Relaxed crystal structures

La4Pd3Bi8 (P-4m2), relaxed in r2SCAN+rVV10:
{"group": "P-4m2", "cell": {"a": 4.646, "c": 19.827}, "sites": [["La", "2g", 0, 0.5, 0.1193], ["La", "2g", 0, 0.5, 0.6131], ["Pd", "1a", 0, 0, 0], ["Pd", "1b", 0.5, 0.5, 0], ["Pd", "1c", 0.5, 0.5, 0.5], ["Bi", "2e", 0, 0, 0.2518], ["Bi", "2f", 0.5, 0.5, 0.2528], ["Bi", "2g", 0, 0.5, 0.4281], ["Bi", "2g", 0, 0.5, 0.9222]]}

CdSn2Te3 (P-3m1), relaxed in r2SCAN+rVV10:
{"group": "P-3m1", "cell": {"a": 4.433, "c": 10.686}, "sites": [["Cd", "1a", 0, 0, 0], ["Sn", "2d", "1/3", "2/3", 0.6712], ["Te", "2d", "1/3", "2/3", 0.1555], ["Te", "1b", 0, 0, 0.5]]}
